Relaxed structures from a DFT study of these cases:
- WCl5 adsorbed on a full inhibitor layer of bis(dimethylamino)dimethylsilane (bound by SiMe2(NMe2)2 + H* → SiC4H12N* + C2H7N; 2.1 per nm²) on amorphous SiO2 with 4.1 OH per nm²
- the reaction O-H* + WCl5 → O-WCl4* + HCl at a full inhibitor layer of bis(dimethylamino)dimethylsilane (bound by SiMe2(NMe2)2 + H* → SiC4H12N* + C2H7N; 2.1 per nm²) on amorphous SiO2 with 4.1 OH per nm²
- the reaction O-[C4H12NSi]* + WCl5 → O-WCl4* + [C4H12NSi]Cl at a full inhibitor layer of bis(dimethylamino)dimethylsilane (bound by SiMe2(NMe2)2 + H* → SiC4H12N* + C2H7N; 2.1 per nm²) on amorphous SiO2 with 4.1 OH per nm²
- WCl5 adsorbed on a full inhibitor layer of bis(dimethylamino)dimethylsilane (bound by SiMe2(NMe2)2 + H* → SiC4H12N* + C2H7N; 2.1 per nm²), less one molecule per cell, on amorphous SiO2 with 4.1 OH per nm²
- the reaction O-H* + WCl5 → O-WCl4* + HCl at a full inhibitor layer of bis(dimethylamino)dimethylsilane (bound by SiMe2(NMe2)2 + H* → SiC4H12N* + C2H7N; 2.1 per nm²), less one molecule per cell, on amorphous SiO2 with 4.1 OH per nm²
- the reaction O-[C4H12NSi]* + WCl5 → O-WCl4* + [C4H12NSi]Cl at a full inhibitor layer of bis(dimethylamino)dimethylsilane (bound by SiMe2(NMe2)2 + H* → SiC4H12N* + C2H7N; 2.1 per nm²), less one molecule per cell, on amorphous SiO2 with 4.1 OH per nm²

They can include metastable forms and reference structures, such as a clean host or a free molecule. Learned potentials proposed many of the starting structures, and made any amorphous part.

A slab (C8Cl5H34N2O60Si31W, net moment 1 μB), relaxed in r2SCAN+rVV10 with the first 34 atoms held:
141
Lattice="12.0481 0 0 -0.1842 12.0409 0 0 0 27.5" pbc="T T F"
H 6.495 8.504 6
H 1.397 2.37 6.221
H 5.891 4.253 6.189
H 11.44 11.547 6.235
O 0.269 11.591 6.618
O 0.771 2.226 6.933
O 8.161 3.645 7.092
H 10.633 4.226 7.212
Si 6.606 3.958 7.436
Si 6.571 8.685 7.449
Si 0.771 0.764 7.654
O 7.192 10.182 7.743
H 2.94 4.14 7.884
Si 9.444 3.98 8.027
O 5.941 2.668 8.148
O 7.549 7.546 8.092
O 5.076 8.57 8.086
O 2.237 0.405 8.21
O 6.488 5.182 8.481
O 9.145 0.083 8.704
O 11.695 0.874 8.784
O 9.067 5.368 8.81
O 3.884 10.753 8.875
O 9.703 2.679 8.951
Si 7.654 6.183 8.968
Si 7.948 10.878 9
Si 3.326 0.06 9.347
Si 10.2 1.178 9.301
Si 4.285 9.267 9.312
O 8.806 9.659 9.647
O 2.968 8.441 9.835
O 6.863 11.426 10.101
O 5.329 9.28 10.562
O 2.308 11.819 10.685
Si 3.022 4.301 9.34
O 2.993 5.894 9.506
O 4.474 1.168 9.665
Si 5.376 2.515 9.674
O 4.398 3.753 9.989
O 1.821 3.599 10.177
O 7.283 6.475 10.506
Si 2.842 7.036 10.608
O 6.559 2.632 10.805
O 10.357 1.07 10.897
Si 9.195 9.462 11.21
O 1.417 6.809 11.364
O 10.696 9.966 11.436
O 11.754 3.256 11.57
O 4.125 7.058 11.613
Si 1.322 3.317 11.694
O 8.999 7.95 11.734
Si 7.11 11.494 11.707
O 9.098 3.16 11.828
Si 10.504 2.303 11.934
Si 7.643 7.083 11.948
Si 4.97 8.424 11.932
O 7.987 0.861 12.032
Si 7.634 2.43 12.011
Si 2.011 0.295 12.137
O 8.168 10.346 12.094
O 1.982 1.927 12.233
O 0.321 11.819 12.32
O 6.407 7.981 12.521
O 1.706 4.577 12.68
Si 11.428 10.589 12.735
O 5.871 11.366 12.735
Si 1.198 6.12 12.826
O 3.999 9.287 12.888
O 7.903 5.9 12.997
O 0.307 9.356 13.249
O 2.753 11.642 13.268
O 10.775 1.773 13.416
O 7.174 2.791 13.52
O 11.735 6.089 13.462
H 9.505 3.925 13.674
H 4.943 5.475 13.808
O 1.927 7.196 13.819
O 10.313 11.183 13.753
Si 3.397 10.33 13.978
Si 1.172 8.55 14.347
H 7.996 10.349 14.395
Si 5.984 11.353 14.397
Si 10.349 0.617 14.489
O 9.461 4.381 14.523
Si 8.526 5.716 14.481
H 4.968 3.977 14.731
O 9.583 6.951 14.739
O 8.811 0.993 14.835
C 4.759 5.047 14.798
Si 7.46 1.899 14.889
Si 11.149 6.648 14.874
O 2.291 9.557 14.898
O 7.169 10.379 14.885
O 6.262 0.816 14.955
H 3.699 5.178 15.024
H 5.76 8.115 15.011
O 4.58 10.785 14.952
O -0.013 7.99 15.359
H 1.261 2.392 15.537
O 7.42 5.616 15.618
O 11.334 0.533 15.72
C 5.615 7.748 16.028
H 7.554 3.766 16.14
Si 5.809 5.911 16.065
O 7.395 2.813 16.2
O 11.491 5.82 16.255
C 1.508 2.993 16.417
H 2.559 3.278 16.357
H 0.915 3.906 16.39
H 4.619 8.046 16.361
H 11.336 1.017 16.633
H 6.352 8.267 16.643
H 4.727 3.449 16.992
H 1.597 11.791 17.008
Cl 2.251 6.377 17.218
H 10.922 3.525 17.334
H 3.209 0.6 17.611
N 5.565 5.271 17.617
W 0.043 7.026 17.58
C 2.161 0.372 17.823
H 9.613 2.454 17.839
Si 1.211 1.954 17.918
C 4.982 3.977 17.91
Cl 9.899 7.753 17.893
N 11.538 1.63 18.036
C 10.629 2.783 18.076
Cl 0.77 9.12 18.059
H 5.685 3.342 18.463
H 4.074 4.089 18.513
H 6.417 6.943 18.569
H 10.088 0.29 18.749
H 1.945 11.839 18.749
C 5.989 5.971 18.815
H 11.566 11.756 18.895
C 11.112 0.593 18.983
H 10.621 3.256 19.065
H 6.75 5.398 19.36
H 5.141 6.133 19.492
Cl 0.007 5.981 19.551
Cl 1.781 2.936 19.656
H 11.14 0.954 20.017

A slab (C4Cl4H22NO60Si30W, net moment 1 μB), relaxed in r2SCAN+rVV10 with the first 34 atoms held:
122
Lattice="12.0481 0 0 -0.1842 12.0409 0 0 0 27.5" pbc="T T F"
H 6.495 8.504 6
H 1.397 2.37 6.221
H 5.891 4.253 6.189
H 11.44 11.547 6.235
O 0.269 11.591 6.618
O 0.771 2.226 6.933
O 8.161 3.645 7.092
H 10.633 4.226 7.212
Si 6.606 3.958 7.436
Si 6.571 8.685 7.449
Si 0.771 0.764 7.654
O 7.192 10.182 7.743
H 2.94 4.14 7.884
Si 9.444 3.98 8.027
O 5.941 2.668 8.148
O 7.549 7.546 8.092
O 5.076 8.57 8.086
O 2.237 0.405 8.21
O 6.488 5.182 8.481
O 9.145 0.083 8.704
O 11.695 0.874 8.784
O 9.067 5.368 8.81
O 3.884 10.753 8.875
O 9.703 2.679 8.951
Si 7.654 6.183 8.968
Si 7.948 10.878 9
Si 3.326 0.06 9.347
Si 10.2 1.178 9.301
Si 4.285 9.267 9.312
O 8.806 9.659 9.647
O 2.968 8.441 9.835
O 6.863 11.426 10.101
O 5.329 9.28 10.562
O 2.308 11.819 10.685
Si 3.021 4.299 9.336
O 3.001 5.893 9.489
O 4.473 1.167 9.664
Si 5.372 2.516 9.671
O 4.395 3.752 9.989
O 1.818 3.593 10.165
O 7.286 6.478 10.505
Si 2.847 7.031 10.596
O 6.554 2.636 10.799
O 10.349 1.068 10.897
Si 9.186 9.472 11.219
O 1.415 6.802 11.332
O 10.674 9.994 11.486
O 11.749 3.251 11.552
O 4.129 7.05 11.6
Si 1.317 3.309 11.682
O 8.996 7.959 11.735
Si 7.097 11.493 11.709
O 9.087 3.159 11.83
Si 10.497 2.308 11.923
Si 7.642 7.088 11.949
Si 4.966 8.419 11.93
O 7.975 0.861 12.024
Si 7.62 2.428 12.008
Si 2.01 0.287 12.139
O 8.163 10.356 12.105
O 1.976 1.92 12.225
O 0.319 11.812 12.328
O 6.404 7.982 12.522
O 1.694 4.571 12.662
O 5.857 11.363 12.735
Si 1.182 6.115 12.791
Si 11.44 10.586 12.778
O 3.988 9.273 12.885
O 7.905 5.909 12.998
O 0.295 9.339 13.279
O 2.74 11.618 13.269
O 10.773 1.776 13.405
O 11.706 6.105 13.387
O 7.149 2.784 13.513
H 9.421 3.929 13.592
H 5.046 5.513 13.62
O 1.922 7.172 13.792
O 10.395 11.195 13.873
Si 3.377 10.302 13.983
H 4.995 3.96 14.445
Si 1.158 8.504 14.365
Si 5.958 11.341 14.399
Si 10.328 0.656 14.492
O 9.432 4.343 14.464
Si 8.519 5.693 14.483
H 7.985 10.366 14.453
C 4.788 5.025 14.563
H 3.716 5.149 14.718
O 8.776 0.963 14.787
Si 11.162 6.598 14.843
O 9.59 6.905 14.78
O 6.237 0.808 14.948
Si 7.435 1.888 14.879
O 2.283 9.515 14.905
O 7.13 10.354 14.893
O 4.56 10.765 14.952
H 5.852 8.118 15.186
O -0.001 7.906 15.371
O 7.395 5.591 15.603
O 11.25 0.72 15.81
Si 5.746 5.786 15.959
O 11.532 5.607 16.102
C 5.503 7.615 16.09
O 7.44 2.778 16.202
H 7.49 3.744 16.167
H 4.448 7.855 16.236
H 11.145 1.459 16.412
H 4.269 3.416 16.638
H 6.063 8.049 16.921
Cl 2.299 5.922 17.006
N 5.478 4.95 17.413
C 4.739 3.714 17.574
W 0.131 6.491 17.615
H 5.399 2.9 17.896
Cl 10.002 7.129 18.138
H 3.946 3.834 18.322
Cl 0.881 8.488 18.346
H 6.695 6.295 18.483
C 6.091 5.402 18.649
H 6.749 4.629 19.064
Cl 0.193 5.081 19.345
H 5.331 5.64 19.404

A slab (C8Cl5H34N2O60Si31W, net moment 1 μB), relaxed in r2SCAN+rVV10 with the first 34 atoms held:
141
Lattice="12.0481 0 0 -0.1842 12.0409 0 0 0 27.5" pbc="T T F"
H 6.495 8.504 6
H 1.397 2.37 6.221
H 5.891 4.253 6.189
H 11.44 11.547 6.235
O 0.269 11.591 6.618
O 0.771 2.226 6.933
O 8.161 3.645 7.092
H 10.633 4.226 7.212
Si 6.606 3.958 7.436
Si 6.571 8.685 7.449
Si 0.771 0.764 7.654
O 7.192 10.182 7.743
H 2.94 4.14 7.884
Si 9.444 3.98 8.027
O 5.941 2.668 8.148
O 7.549 7.546 8.092
O 5.076 8.57 8.086
O 2.237 0.405 8.21
O 6.488 5.182 8.481
O 9.145 0.083 8.704
O 11.695 0.874 8.784
O 9.067 5.368 8.81
O 3.884 10.753 8.875
O 9.703 2.679 8.951
Si 7.654 6.183 8.968
Si 7.948 10.878 9
Si 3.326 0.06 9.347
Si 10.2 1.178 9.301
Si 4.285 9.267 9.312
O 8.806 9.659 9.647
O 2.968 8.441 9.835
O 6.863 11.426 10.101
O 5.329 9.28 10.562
O 2.308 11.819 10.685
Si 3.005 4.295 9.335
O 2.999 5.891 9.479
O 4.472 1.164 9.661
Si 5.364 2.517 9.667
O 4.376 3.744 9.989
O 1.795 3.598 10.165
O 7.303 6.469 10.514
Si 2.853 7.026 10.586
O 6.534 2.634 10.797
O 10.368 1.108 10.9
Si 9.197 9.474 11.211
O 1.427 6.798 11.328
O 10.688 10.002 11.45
O 11.738 3.281 11.604
O 4.143 7.039 11.584
Si 1.307 3.315 11.688
O 9.013 7.966 11.732
Si 7.108 11.492 11.708
O 9.048 3.168 11.805
Si 10.461 2.353 11.946
Si 4.981 8.405 11.919
O 7.987 0.858 11.987
Si 7.611 2.423 11.995
Si 7.672 7.079 11.956
Si 2.014 0.294 12.135
O 8.173 10.351 12.109
O 1.976 1.924 12.225
O 0.329 11.814 12.339
O 6.414 7.962 12.522
O 1.734 4.568 12.664
Si 11.466 10.562 12.746
Si 1.201 6.108 12.785
O 5.88 11.354 12.754
O 3.996 9.259 12.873
O 7.99 5.933 13.023
O 0.341 9.319 13.212
O 2.759 11.626 13.261
O 10.752 1.758 13.413
O 11.743 6.113 13.391
O 7.065 2.692 13.497
H 4.77 6.001 13.825
O 1.972 7.155 13.786
O 10.412 11.137 13.858
Si 3.372 10.292 13.958
H 5.113 4.306 14.162
Si 1.169 8.485 14.329
Si 10.295 0.605 14.438
H 7.895 10.188 14.352
Si 5.951 11.289 14.413
Si 8.544 5.768 14.539
C 4.755 5.239 14.607
O 8.725 0.847 14.701
O 9.237 4.324 14.703
Si 7.411 1.8 14.846
O 9.707 6.876 14.84
H 3.711 5.103 14.897
Si 11.284 6.555 14.912
O 2.275 9.518 14.881
O 7.114 10.287 14.905
O 6.201 0.744 15.013
O 4.548 10.715 14.957
H 8.773 3.742 15.344
O 0.053 7.913 15.354
O 7.357 6.025 15.589
O 11.16 0.811 15.794
H 1.93 3.566 15.76
O 11.642 5.423 15.981
Si 5.805 5.761 16.036
H 0.492 2.613 16.098
O 7.609 2.762 16.105
H 5.056 8.092 16.165
H 11.288 0.063 16.381
H 4.379 3.185 16.355
H 6.877 3.449 16.496
C 1.24 3.26 16.555
C 5.232 7.296 16.894
H 2.355 6.268 16.981
H 9.686 4.223 17.102
N 5.932 4.377 17.139
Si 0.467 4.794 17.222
H 1.797 2.686 17.292
C 4.725 3.557 17.32
H 10.62 2.746 17.363
H 4.313 7.153 17.463
H 6.001 7.659 17.58
H 3.914 4.112 17.8
C 1.639 6.107 17.793
C 10.193 3.617 17.85
H 10.097 6.144 17.924
H 4.961 2.697 17.95
H 1.133 7.06 17.958
H 7.436 5.317 18.278
C 6.559 4.688 18.434
N 11.258 4.455 18.498
H 9.473 3.295 18.598
H 2.191 5.835 18.691
C 10.578 5.749 18.823
H 6.881 3.763 18.92
H 5.866 5.208 19.105
H 11.29 6.476 19.2
Cl 11.768 1.456 19.32
H 9.819 5.574 19.585
Cl 2.267 3.352 19.871
W 0.008 3.383 20.517
Cl 9.832 3.416 21.178
Cl 0.352 5.506 21.273
Cl 0.575 2.351 22.459

A slab (C8Cl5H34N2O60Si31W, net moment 1 μB), relaxed in r2SCAN+rVV10 with the first 34 atoms held:
141
Lattice="12.0481 0 0 -0.1842 12.0409 0 0 0 27.5" pbc="T T F"
H 6.495 8.504 6
H 1.397 2.37 6.221
H 5.891 4.253 6.189
H 11.44 11.547 6.235
O 0.269 11.591 6.618
O 0.771 2.226 6.933
O 8.161 3.645 7.092
H 10.633 4.226 7.212
Si 6.606 3.958 7.436
Si 6.571 8.685 7.449
Si 0.771 0.764 7.654
O 7.192 10.182 7.743
H 2.94 4.14 7.884
Si 9.444 3.98 8.027
O 5.941 2.668 8.148
O 7.549 7.546 8.092
O 5.076 8.57 8.086
O 2.237 0.405 8.21
O 6.488 5.182 8.481
O 9.145 0.083 8.704
O 11.695 0.874 8.784
O 9.067 5.368 8.81
O 3.884 10.753 8.875
O 9.703 2.679 8.951
Si 7.654 6.183 8.968
Si 7.948 10.878 9
Si 3.326 0.06 9.347
Si 10.2 1.178 9.301
Si 4.285 9.267 9.312
O 8.806 9.659 9.647
O 2.968 8.441 9.835
O 6.863 11.426 10.101
O 5.329 9.28 10.562
O 2.308 11.819 10.685
Si 3.005 4.295 9.335
O 2.998 5.891 9.479
O 4.471 1.164 9.662
Si 5.364 2.517 9.667
O 4.377 3.745 9.989
O 1.796 3.597 10.165
O 7.302 6.469 10.514
Si 2.852 7.026 10.586
O 6.533 2.633 10.798
O 10.367 1.108 10.901
Si 9.197 9.474 11.211
O 1.426 6.799 11.329
O 10.688 10.001 11.449
O 11.738 3.281 11.602
O 4.143 7.039 11.585
Si 1.307 3.314 11.687
O 9.013 7.965 11.732
Si 7.107 11.491 11.707
O 9.048 3.167 11.804
Si 10.461 2.353 11.945
Si 4.98 8.405 11.92
O 7.987 0.857 11.991
Si 7.611 2.423 11.996
Si 7.672 7.079 11.956
Si 2.014 0.293 12.135
O 8.172 10.35 12.109
O 1.975 1.924 12.225
O 0.329 11.813 12.339
O 6.413 7.961 12.523
O 1.734 4.568 12.663
Si 11.465 10.561 12.746
Si 1.201 6.108 12.786
O 5.878 11.353 12.753
O 3.997 9.259 12.874
O 7.991 5.932 13.022
O 0.338 9.319 13.215
O 2.759 11.625 13.261
O 10.752 1.759 13.412
O 11.745 6.111 13.394
O 7.068 2.693 13.499
H 4.768 6.005 13.821
O 1.971 7.155 13.787
O 10.408 11.137 13.854
Si 3.371 10.291 13.96
H 5.106 4.311 14.165
Si 1.168 8.485 14.331
H 7.889 10.18 14.339
Si 10.298 0.606 14.437
Si 5.951 11.288 14.411
Si 8.546 5.767 14.537
C 4.753 5.247 14.606
O 8.73 0.851 14.71
O 9.239 4.323 14.699
Si 7.413 1.8 14.847
O 9.707 6.877 14.839
H 3.709 5.116 14.9
Si 11.283 6.556 14.913
O 2.275 9.517 14.883
O 7.115 10.286 14.901
O 6.203 0.743 15.013
O 4.548 10.716 14.957
H 8.779 3.744 15.343
O 0.054 7.912 15.357
O 7.36 6.021 15.589
H 1.904 3.576 15.723
O 11.177 0.81 15.784
O 11.638 5.425 15.986
Si 5.805 5.769 16.034
H 0.493 2.597 16.099
O 7.607 2.762 16.109
H 5.138 8.122 16.151
H 11.279 0.076 16.393
H 4.353 3.217 16.358
C 1.241 3.259 16.535
H 6.877 3.445 16.489
C 5.247 7.315 16.881
H 2.367 6.239 17.004
H 9.663 4.253 17.111
N 5.922 4.387 17.14
Si 0.464 4.783 17.218
H 1.828 2.697 17.259
H 10.59 2.761 17.315
C 4.714 3.571 17.323
H 4.295 7.204 17.403
H 5.994 7.642 17.608
C 10.175 3.622 17.833
H 3.913 4.122 17.824
C 1.635 6.091 17.804
H 4.954 2.698 17.935
H 10.117 6.15 17.955
H 1.133 7.049 17.951
H 7.433 5.318 18.279
C 6.553 4.692 18.434
N 11.253 4.432 18.492
H 9.461 3.281 18.58
H 2.171 5.824 18.714
C 10.593 5.73 18.845
H 6.873 3.764 18.916
H 5.864 5.211 19.109
Cl 11.761 1.418 19.224
H 11.317 6.439 19.233
H 9.832 5.551 19.603
Cl 2.259 3.305 19.857
W -0.005 3.306 20.482
Cl 9.818 3.333 21.145
Cl 0.329 5.403 21.308
Cl 0.545 2.198 22.386

A slab (C8H34N2O60Si31), relaxed in r2SCAN+rVV10 with the first 34 atoms held:
135
Lattice="12.0481 0 0 -0.1842 12.0409 0 0 0 27.5" pbc="T T F"
H 6.495 8.504 6
H 1.397 2.37 6.221
H 5.891 4.253 6.189
H 11.44 11.547 6.235
O 0.269 11.591 6.618
O 0.771 2.226 6.933
O 8.161 3.645 7.092
H 10.633 4.226 7.212
Si 6.606 3.958 7.436
Si 6.571 8.685 7.449
Si 0.771 0.764 7.654
O 7.192 10.182 7.743
H 2.94 4.14 7.884
Si 9.444 3.98 8.027
O 5.941 2.668 8.148
O 7.549 7.546 8.092
O 5.076 8.57 8.086
O 2.237 0.405 8.21
O 6.488 5.182 8.481
O 9.145 0.083 8.704
O 11.695 0.874 8.784
O 9.067 5.368 8.81
O 3.884 10.753 8.875
O 9.703 2.679 8.951
Si 7.654 6.183 8.968
Si 7.948 10.878 9
Si 3.326 0.06 9.347
Si 10.2 1.178 9.301
Si 4.285 9.267 9.312
O 8.806 9.659 9.647
O 2.968 8.441 9.835
O 6.863 11.426 10.101
O 5.329 9.28 10.562
O 2.308 11.819 10.685
Si 3.007 4.295 9.334
O 3.013 5.891 9.471
O 4.473 1.162 9.661
Si 5.365 2.514 9.668
O 4.376 3.74 9.991
O 1.794 3.607 10.166
O 7.302 6.466 10.515
Si 2.855 7.024 10.579
O 6.532 2.626 10.802
O 10.351 1.098 10.901
Si 9.189 9.47 11.213
O 1.423 6.798 11.303
O 10.676 10.009 11.449
O 11.729 3.265 11.59
O 4.142 7.037 11.583
Si 1.296 3.319 11.685
O 9.008 7.963 11.736
Si 7.099 11.489 11.708
O 9.042 3.16 11.81
Si 10.453 2.342 11.947
Si 4.981 8.402 11.919
O 7.971 0.854 12.02
Si 7.603 2.423 12.008
Si 7.672 7.067 11.961
Si 2.008 0.3 12.129
O 8.16 10.345 12.11
O 1.976 1.931 12.225
O 0.316 11.834 12.324
O 6.412 7.952 12.525
O 1.697 4.578 12.662
Si 11.456 10.579 12.737
O 5.86 11.345 12.741
Si 1.169 6.123 12.761
O 3.995 9.257 12.873
O 7.991 5.912 13.02
O 0.347 9.349 13.199
O 11.699 6.168 13.326
O 2.739 11.623 13.263
O 10.747 1.751 13.412
O 7.056 2.712 13.507
H 4.761 5.927 13.749
O 1.946 7.16 13.768
O 10.41 11.156 13.853
Si 3.361 10.287 13.955
H 5.054 4.25 14.194
Si 1.15 8.491 14.316
H 7.855 10.143 14.309
Si 5.937 11.291 14.399
Si 10.283 0.613 14.459
Si 8.52 5.757 14.549
C 4.711 5.216 14.576
O 9.207 4.311 14.738
O 8.733 0.908 14.759
O 9.678 6.871 14.837
Si 7.393 1.823 14.858
H 3.658 5.125 14.85
Si 11.261 6.564 14.871
O 2.265 9.513 14.879
O 7.104 10.294 14.892
O 6.196 0.746 14.993
O 4.534 10.725 14.952
O 0.02 7.928 15.326
H 8.821 3.78 15.46
O 7.31 6.022 15.57
H 1.938 3.496 15.759
O 11.067 0.751 15.873
O 11.68 5.401 15.87
H 11.913 0.312 15.967
Si 5.745 5.795 15.994
H 5.155 8.173 15.998
H 0.468 2.587 16.071
O 7.531 2.76 16.149
H 4.222 3.324 16.432
C 1.216 3.231 16.536
H 6.825 3.442 16.48
C 5.189 7.387 16.757
H 2.372 6.18 16.984
N 5.833 4.467 17.159
Si 0.403 4.766 17.184
H 4.202 7.325 17.218
H 1.732 2.663 17.312
C 4.651 3.635 17.383
H 10.622 2.672 17.453
H 5.901 7.715 17.518
H 9.375 3.869 17.83
C 1.623 6.043 17.768
H 4.939 2.732 17.93
H 1.153 7.015 17.931
H 3.878 4.153 17.964
C 10.305 3.407 18.193
H 7.369 5.425 18.233
N 11.342 4.397 18.436
C 6.503 4.79 18.423
H 2.14 5.751 18.685
H 6.854 3.872 18.903
H 10.063 2.867 19.117
H 5.831 5.311 19.117
H 10.03 5.948 19.069
C 10.918 5.388 19.404
H 11.714 6.105 19.603
H 10.657 4.904 20.353
